Relaxed point defects in LaSr3Cu2O8 (Amm2)

Each is one defect in a periodic cell, named by the atoms that it adds and removes. Nearby atoms may have rearranged, and its site needn't be the most stable one. Unless it was free, the lattice is the bulk crystal's, which may come from another functional.

One O vacancy (Cu12La6O47Sr18, net moment 1.6 μB), relaxed in r2SCAN:
83
Lattice="10.8927 0 0 -5.4464 8.175 6.1382 -21.7855 -16.3501 0" pbc="T T T"
Cu -21.753 -16.306 0.032
Cu -8.211 -13.675 0.007
Cu -13.617 -13.615 0.021
Cu -10.904 -10.908 0.029
Cu -5.446 -10.89 0.014
Cu -8.166 -8.175 0.014
Cu -2.714 -8.173 0.015
Cu 0 -5.451 0.025
Cu -5.45 -5.448 0.02
Cu -2.72 -2.736 0.003
Cu 2.73 -2.72 0.016
Cu 5.443 -0.007 0.027
Sr -16.352 -13.643 1.73
Sr -13.624 -10.885 1.695
Sr -8.179 -10.901 1.684
Sr -10.877 -8.182 1.736
Sr -2.724 -5.463 1.7
Sr -8.187 -5.444 1.689
Sr -5.432 -2.721 1.728
Sr 0.001 -2.721 1.737
Sr -2.721 -0.002 1.688
Sr -21.849 -13.559 1.791
Sr -5.438 -8.158 1.754
Sr 2.79 -0.066 1.751
O -19.171 -13.751 1.881
O -13.63 -13.621 1.932
O -13.604 -8.182 1.942
O -8.166 -2.722 1.943
O -2.708 -2.726 1.944
O -16.347 -10.889 2.039
O -8.152 -8.181 1.954
O -5.468 -5.433 2.041
O 0.079 0.08 1.973
O -10.892 -10.908 2.075
O -10.902 -5.445 2.096
O -5.446 -0.003 2.076
O -21.777 -8.157 4.173
O -13.752 -5.562 4.237
O -8.174 -5.452 4.194
O -10.893 -2.711 4.198
O -5.446 -2.75 4.168
O -8.17 -0.008 4.181
O -2.711 -0.002 4.166
O -0.009 2.723 4.189
O -5.447 2.753 4.16
O 2.73 5.436 4.163
O -2.749 5.453 4.181
Sr -13.558 -8.231 4.346
O -16.216 -8.012 4.27
Sr -19.06 -8.167 4.41
La -10.89 -5.478 4.447
La -16.403 -5.373 4.37
Sr -13.628 -2.73 4.409
Sr -8.178 -2.709 4.407
La -10.883 0.028 4.442
La -5.429 -0.01 4.445
Sr -2.739 2.728 4.405
Sr 2.72 2.708 4.393
La 0.018 5.447 4.444
La 5.455 5.42 4.449
O -23.24 -6.805 6.098
O -20.432 -6.791 6.116
O -17.536 -6.756 6.123
O -15.027 -4.275 6.116
O -20.448 -4.113 6.11
O -17.716 -4.072 6.114
O -12.182 -4.041 6.107
O -14.996 -1.389 6.107
O -9.585 -1.352 6.11
O -17.684 -1.332 6.109
O -12.248 -1.307 6.102
O -12.23 1.349 6.112
O -9.559 1.345 6.112
O -6.784 1.347 6.106
O -4.094 1.335 6.108
O -9.524 4.125 6.104
O -6.774 4.085 6.108
O -4.107 4.149 6.118
O -1.33 4.08 6.104
O -6.836 6.73 6.086
O -1.338 6.756 6.102
O 1.346 6.812 6.104
O -4.108 6.933 6.111
